Relaxed crystal structures

Ag5Ta4O12 (F-43m), relaxed in r2SCAN:
{"group": "F-43m", "cell": {"a": 10.45}, "sites": [["Ag", "4b", 0.5, 0.5, 0.5], ["Ag", "16e", 0.6523, 0.6523, 0.6523], ["Ta", "16e", 0.1246, 0.1246, 0.1246], ["O", "24f", 0.1915, 0, 0], ["O", "24g", 0.057, 0.25, 0.25]]}

Ag9Ta8O24 (R-3), relaxed in r2SCAN:
{"group": "R-3", "cell": {"a": 10.655, "c": 17.109}, "sites": [["Ag", "3a", 0, 0, 0], ["Ag", "6c", 0, 0, 0.3714], ["Ag", "18f", 0.5018, 0.0176, 0.3583], ["Ta", "6c", 0, 0, 0.185], ["Ta", "18f", 0.5094, -0.0005, 0.152], ["O", "18f", 0.8277, 0.9624, 0.2487], ["O", "18f", 0.3528, 0.9803, 0.2324], ["O", "18f", 0.8276, 0.4764, 0.2141], ["O", "18f", 0.3376, 0.4704, 0.2316]]}

Ag15Ta14O42 (P-1), relaxed in r2SCAN:
{"group": "P-1", "cell": {"a": 9.626, "b": 9.665, "c": 9.724, "alpha": 99.07, "beta": 99.02, "gamma": 99.68}, "sites": [["Ag", "1a", 0, 0, 0], ["Ag", "2i", 0.0343, 0.8189, 0.3918], ["Ag", "2i", 0.1085, 0.4617, 0.1794], ["Ag", "2i", 0.2381, 0.1363, 0.9574], ["Ag", "2i", 0.2493, 0.7521, 0.7527], ["Ag", "2i", 0.3215, 0.3946, 0.5394], ["Ag", "2i", 0.3923, 0.0342, 0.3204], ["Ag", "2i", 0.4653, 0.6755, 0.107], ["Ta", "1d", 0.5, 0, 0], ["Ta", "1g", 0, 0.5, 0.5], ["Ta", "2i", 0.0739, 0.1459, 0.2948], ["Ta", "2i", 0.1499, 0.7786, 0.077], ["Ta", "2i", 0.2138, 0.43, 0.8549], ["Ta", "2i", 0.2872, 0.0696, 0.6401], ["Ta", "2i", 0.3584, 0.7127, 0.4323], ["Ta", "2i", 0.4288, 0.3595, 0.2167], ["O", "2i", 0.0193, 0.3469, 0.8854], ["O", "2i", 0.0193, 0.7938, 0.8877], ["O", "2i", 0.0613, 0.3356, 0.3933], ["O", "2i", 0.1045, 0.9452, 0.2105], ["O", "2i", 0.1238, 0.9411, 0.6883], ["O", "2i", 0.1276, 0.48, 0.6758], ["O", "2i", 0.1546, 0.1053, 0.4775], ["O", "2i", 0.1609, 0.6327, 0.4548], ["O", "2i", 0.204, 0.6205, 0.9586], ["O", "2i", 0.234, 0.24, 0.7558], ["O", "2i", 0.2655, 0.2228, 0.2549], ["O", "2i", 0.2777, 0.7456, 0.2388], ["O", "2i", 0.3025, 0.3919, 0.046], ["O", "2i", 0.3035, 0.9207, 0.0293], ["O", "2i", 0.3354, 0.9076, 0.5194], ["O", "2i", 0.3782, 0.5183, 0.3405], ["O", "2i", 0.4094, 0.5081, 0.8251], ["O", "2i", 0.4178, 0.0412, 0.811], ["O", "2i", 0.4401, 0.6776, 0.6187], ["O", "2i", 0.4472, 0.2034, 0.5956], ["O", "2i", 0.4873, 0.1948, 0.0961]]}

AgReO3 (Pn-3), relaxed in r2SCAN:
{"group": "Pn-3", "origin": 2, "cell": {"a": 9.232}, "sites": [["Ag", "4b", 0, 0, 0], ["Ag", "8e", 0.3574, 0.3574, 0.3574], ["Re", "12g", 0.388, 0.75, 0.25], ["O", "12f", 0.5869, 0.25, 0.25], ["O", "24h", 0.6098, 0.2486, 0.5445]]}

AgWO3 (Pm-3m), relaxed in r2SCANh:
{"group": "Pm-3m", "cell": {"a": 3.886}, "sites": [["Ag", "1a", 0, 0, 0], ["W", "1b", 0.5, 0.5, 0.5], ["O", "3c", 0, 0.5, 0.5]]}

AgNbO3 (R3c), relaxed in PBEsol:
{"group": "R3c", "cell": {"a": 5.484, "c": 13.856}, "sites": [["Ag", "6a", 0, 0, 0.265], ["Nb", "6a", 0, 0, 0.022], ["O", "18b", 0.5731, 0.0023, 0.2578]]}

AgMoO3 (Pm-3m), relaxed in r2SCAN:
{"group": "Pm-3m", "cell": {"a": 3.887}, "sites": [["Ag", "1a", 0, 0, 0], ["Mo", "1b", 0.5, 0.5, 0.5], ["O", "3c", 0, 0.5, 0.5]]}

AgMoO3 (F-43m), relaxed in r2SCAN:
{"group": "F-43m", "cell": {"a": 10.35}, "sites": [["Ag", "16e", 0.6561, 0.6561, 0.6561], ["Mo", "16e", 0.1249, 0.1249, 0.1249], ["O", "24f", 0.1857, 0, 0], ["O", "24g", 0.0665, 0.25, 0.25]]}

AgTcO3 (R-3c), relaxed in r2SCAN:
{"group": "R-3c", "cell": {"a": 5.404, "c": 13.42}, "sites": [["Ag", "6a", 0, 0, 0.25], ["Tc", "6b", 0, 0, 0], ["O", "18e", 0.5528, 0, 0.25]]}
